Relaxed structures: C2/m Ga4GeO8(001) on Pm-3m RbGeI3(100)

4 cells of Ga4GeO8(001) on 2 of RbGeI3(100), with [010] along [001]; the film is strained by −3.1% and −4.4% in the plane and +3.0% along its normal. The learned potential PET-MAD placed the film on the substrate, for up to three pairs of terminations. DFT then relaxed up to 6 Å on each side of the interface, with the rest of the substrate held and the rest of the film rigid, and the same atoms of each slab alone.

The interface (48 Ga, 20 Ge, 24 I, 96 O and 8 Rb atoms), relaxed in r2SCAN+rVV10:
196
Lattice="0 5.8259 0 -11.6519 0 0 0 0 64" pbc="T T F"
I -3.675 0.191 7.523
Ge -2.766 2.737 7.708
I -0.131 2.449 8.133
I -3.428 3.052 10.398
I -8.545 2.946 10.493
Rb -11.451 5.503 10.668
Rb -5.93 0.075 10.841
I -8.739 0 13.426
I -2.913 0 13.426
Ge -8.739 2.913 13.426
I -5.826 2.913 13.426
Ge -2.913 2.913 13.426
I 0 2.913 13.426
Rb -5.826 0 16.338
Rb 0 0 16.338
I -8.739 2.913 16.338
I -2.913 2.913 16.338
I -8.739 0 19.252
I -2.913 0 19.252
Ge -8.739 2.913 19.252
I -5.826 2.913 19.252
Ge -2.913 2.913 19.252
I 0 2.913 19.252
Rb -5.826 0 22.165
Rb 0 0 22.165
I -8.739 2.913 22.165
I -2.913 2.913 22.165
I -8.739 0 25.077
I -2.913 0 25.077
Ge -8.739 2.913 25.077
I -5.826 2.913 25.077
Ge -2.913 2.913 25.077
I 0 2.913 25.077
Rb -5.782 5.825 27.513
Rb -0.066 5.802 27.452
I -2.933 2.909 28
I -8.688 2.97 28.088
I -10.761 5.818 30.939
I -6.457 0.245 31.227
Ge -8.593 4.276 31.352
O -2.647 0.557 33.278
O -8.538 2.052 33.276
O -2.679 3.466 33.29
O -8.579 4.858 33.331
O -11.078 3.453 34.042
O -5.223 2.005 34.072
O -11.062 0.571 34.203
O -5.2 4.901 34.153
Ga -4.111 0.547 34.282
Ga -7.06 1.999 34.288
Ga -4.108 3.445 34.346
Ga -1.258 3.461 34.348
Ga -7.03 4.927 34.314
Ga -1.254 0.554 34.378
Ga -9.959 2.018 34.353
Ga -10.04 4.914 34.419
O -7.325 0.547 35.383
O -7.273 3.463 35.398
O -1.418 2.017 35.468
O -1.405 4.91 35.465
O -3.59 0.551 36.189
O -9.427 2.019 36.222
O -3.603 3.458 36.221
O -9.432 4.909 36.224
Ge -8.389 0.554 36.936
Ge -2.573 2.005 36.943
Ge -8.369 3.459 36.931
Ge -2.573 4.92 36.94
O -1.488 0.548 37.516
O -7.283 1.999 37.487
O -1.49 3.463 37.521
O -7.291 4.925 37.488
O -9.088 0.555 38.648
O -3.285 4.926 38.65
O -3.283 2.01 38.652
O -9.072 3.467 38.651
Ga -0.716 0.533 39.139
Ga -6.542 1.989 39.139
Ga -0.716 3.446 39.139
Ga -6.542 4.902 39.139
O -5.504 0.533 39.313
O -11.33 1.989 39.313
O -5.504 3.446 39.313
O -11.33 4.902 39.313
Ga -3.689 0.56 39.837
Ga -9.515 2.016 39.837
Ga -3.689 3.473 39.837
Ga -9.515 4.929 39.837
O -1.823 0.557 40.636
O -7.649 2.014 40.636
O -1.823 3.47 40.636
O -7.649 4.927 40.636
O -9.766 0.558 41.192
O -3.94 2.015 41.192
O -9.766 3.472 41.192
O -3.94 4.928 41.192
Ga -7.9 0.556 41.992
Ga -2.074 2.013 41.992
Ga -7.9 3.469 41.992
Ga -2.074 4.926 41.992
O -6.085 0.577 42.517
O -0.259 2.033 42.517
O -6.085 3.49 42.517
O -0.259 4.946 42.517
Ga -10.874 0.575 42.69
Ga -5.048 2.032 42.69
Ga -10.874 3.488 42.69
Ga -5.048 4.945 42.69
O -2.615 0.553 43.122
O -8.441 2.01 43.122
O -2.615 3.466 43.122
O -8.441 4.923 43.122
O -10.195 0.557 44.412
O -4.369 2.013 44.412
O -10.195 3.47 44.412
O -4.369 4.926 44.412
Ge -3.206 0.551 44.873
Ge -9.032 2.008 44.873
Ge -3.206 3.464 44.873
Ge -9.032 4.921 44.873
O -7.868 0.55 45.336
O -2.042 2.006 45.336
O -7.868 3.463 45.336
O -2.042 4.919 45.336
O -3.798 0.562 46.624
O -9.624 2.018 46.624
O -3.798 3.475 46.624
O -9.624 4.931 46.624
Ga -7.191 0.533 47.059
Ga -1.365 1.989 47.059
Ga -7.191 3.446 47.059
Ga -1.365 4.902 47.059
O -0.328 0.533 47.232
O -6.154 1.989 47.232
O -0.328 3.446 47.232
O -6.154 4.902 47.232
Ga -10.165 0.56 47.756
Ga -4.339 2.016 47.756
Ga -10.165 3.473 47.756
Ga -4.339 4.929 47.756
O -8.299 0.557 48.555
O -2.473 2.014 48.555
O -8.299 3.47 48.555
O -2.473 4.927 48.555
O -4.59 0.558 49.111
O -10.415 2.015 49.111
O -4.59 3.472 49.111
O -10.415 4.928 49.111
Ga -2.724 0.556 49.911
Ga -8.55 2.013 49.911
Ga -2.724 3.469 49.911
Ga -8.55 4.926 49.911
O -0.909 0.577 50.437
O -6.735 2.033 50.437
O -0.909 3.49 50.437
O -6.735 4.946 50.437
Ga -5.698 0.575 50.609
Ga -11.524 2.032 50.609
Ga -5.698 3.488 50.609
Ga -11.524 4.945 50.609
O -9.09 0.553 51.041
O -3.264 2.01 51.041
O -9.09 3.466 51.041
O -3.264 4.923 51.041
O -4.972 0.557 52.254
O -10.798 2.014 52.254
O -4.972 3.47 52.254
O -10.798 4.927 52.254
Ge -9.719 0.555 52.807
Ge -3.893 2.012 52.807
Ge -9.719 3.468 52.807
Ge -3.893 4.925 52.807
O -2.85 0.555 53.547
O -8.676 2.012 53.547
O -2.85 3.468 53.547
O -8.676 4.925 53.547
O -10.885 0.559 54.282
O -5.059 2.015 54.282
O -10.885 3.472 54.282
O -5.059 4.928 54.282
Ga -5.219 0.559 55.378
Ga -2.332 0.555 55.446
Ga -11.045 2.015 55.378
Ga -8.158 2.012 55.446
Ga -5.219 3.472 55.378
Ga -2.332 3.469 55.446
Ga -11.045 4.929 55.378
Ga -8.158 4.925 55.446
O -7.051 0.556 55.732
O -1.226 2.013 55.732
O -7.051 3.469 55.732
O -1.226 4.926 55.732
O -3.801 0.568 56.449
O -9.627 2.024 56.449
O -3.801 3.48 56.449
O -9.627 4.937 56.449

The strained slab of C2/m Ga4GeO8(001) alone (48 Ga, 12 Ge and 96 O atoms), relaxed in r2SCAN+rVV10:
156
Lattice="0 5.8259 0 -11.6519 0 0 0 0 38.4" pbc="T T F"
O -2.625 0.566 7.625
O -8.451 2.022 7.625
O -2.625 3.478 7.625
O -8.451 4.935 7.625
O -11.04 0.557 8.331
O -5.215 2.014 8.331
O -11.04 3.47 8.331
O -5.215 4.926 8.331
Ga -4.106 0.557 8.605
Ga -9.931 2.013 8.605
Ga -4.106 3.47 8.605
Ga -9.931 4.926 8.605
Ga -1.213 0.557 8.708
Ga -7.039 2.013 8.708
Ga -1.213 3.47 8.708
Ga -7.039 4.926 8.708
O -7.199 0.557 9.808
O -1.373 2.014 9.808
O -7.199 3.47 9.808
O -1.373 4.927 9.809
O -3.597 0.557 10.5
O -9.423 2.014 10.501
O -3.597 3.47 10.501
O -9.424 4.927 10.501
Ge -8.407 0.557 11.259
Ge -2.581 2.014 11.259
Ge -8.407 3.47 11.26
Ge -2.581 4.926 11.26
O -1.513 0.556 11.849
O -7.339 2.013 11.849
O -1.513 3.469 11.849
O -7.339 4.926 11.849
O -9.134 0.562 12.971
O -3.307 2.019 12.971
O -9.134 3.475 12.971
O -3.307 4.932 12.971
Ga -0.739 0.54 13.469
Ga -6.565 1.997 13.469
Ga -0.739 3.453 13.469
Ga -6.565 4.91 13.469
O -5.527 0.54 13.643
O -11.353 1.997 13.643
O -5.527 3.453 13.643
O -11.353 4.91 13.643
Ga -3.712 0.567 14.166
Ga -9.538 2.024 14.166
Ga -3.712 3.48 14.166
Ga -9.538 4.937 14.166
O -1.846 0.565 14.966
O -7.672 2.021 14.966
O -1.846 3.478 14.966
O -7.672 4.934 14.966
O -9.789 0.566 15.521
O -3.963 2.022 15.521
O -9.789 3.479 15.521
O -3.963 4.936 15.521
Ga -7.923 0.564 16.322
Ga -2.097 2.02 16.322
Ga -7.923 3.477 16.322
Ga -2.097 4.933 16.322
O -6.108 0.584 16.847
O -0.282 2.041 16.847
O -6.108 3.497 16.847
O -0.282 4.954 16.847
Ga -10.897 0.583 17.02
Ga -5.071 2.039 17.02
Ga -10.897 3.496 17.02
Ga -5.071 4.952 17.02
O -2.638 0.561 17.452
O -8.464 2.017 17.452
O -2.638 3.474 17.452
O -8.464 4.93 17.452
O -10.218 0.564 18.742
O -4.392 2.021 18.742
O -10.218 3.477 18.742
O -4.392 4.934 18.742
Ge -3.229 0.559 19.203
Ge -9.055 2.015 19.203
Ge -3.229 3.472 19.203
Ge -9.055 4.928 19.203
O -7.891 0.557 19.665
O -2.065 2.014 19.665
O -7.891 3.47 19.665
O -2.065 4.927 19.665
O -3.821 0.569 20.954
O -9.647 2.026 20.954
O -3.821 3.482 20.954
O -9.647 4.939 20.954
Ga -7.215 0.54 21.388
Ga -1.389 1.997 21.388
Ga -7.215 3.453 21.388
Ga -1.389 4.91 21.388
O -0.351 0.54 21.562
O -6.177 1.997 21.562
O -0.351 3.453 21.562
O -6.177 4.91 21.562
Ga -10.188 0.567 22.085
Ga -4.362 2.024 22.085
Ga -10.188 3.48 22.085
Ga -4.362 4.937 22.085
O -8.322 0.565 22.885
O -2.496 2.021 22.885
O -8.322 3.478 22.885
O -2.496 4.934 22.885
O -4.613 0.566 23.44
O -10.439 2.022 23.44
O -4.613 3.479 23.44
O -10.439 4.936 23.44
Ga -2.747 0.564 24.241
Ga -8.573 2.02 24.241
Ga -2.747 3.477 24.241
Ga -8.573 4.933 24.241
O -0.932 0.584 24.766
O -6.758 2.041 24.766
O -0.932 3.497 24.766
O -6.758 4.954 24.766
Ga -5.721 0.583 24.939
Ga -11.547 2.039 24.939
Ga -5.721 3.496 24.939
Ga -11.547 4.952 24.939
O -9.113 0.561 25.371
O -3.288 2.017 25.371
O -9.113 3.474 25.371
O -3.288 4.93 25.371
O -4.995 0.565 26.584
O -10.821 2.021 26.584
O -4.995 3.478 26.584
O -10.821 4.934 26.584
Ge -9.742 0.563 27.137
Ge -3.916 2.019 27.137
Ge -9.742 3.476 27.137
Ge -3.916 4.932 27.137
O -2.874 0.563 27.877
O -8.699 2.019 27.877
O -2.874 3.476 27.877
O -8.699 4.932 27.877
O -10.909 0.566 28.612
O -5.083 2.023 28.612
O -10.909 3.479 28.612
O -5.083 4.936 28.612
Ga -5.242 0.567 29.707
Ga -11.068 2.023 29.707
Ga -5.242 3.479 29.707
Ga -11.068 4.936 29.707
Ga -2.356 0.563 29.776
Ga -8.181 2.019 29.776
Ga -2.356 3.476 29.776
Ga -8.181 4.933 29.776
O -7.075 0.564 30.062
O -1.249 2.02 30.062
O -7.075 3.477 30.062
O -1.249 4.933 30.062
O -3.824 0.575 30.778
O -9.65 2.031 30.778
O -3.824 3.488 30.778
O -9.65 4.944 30.778
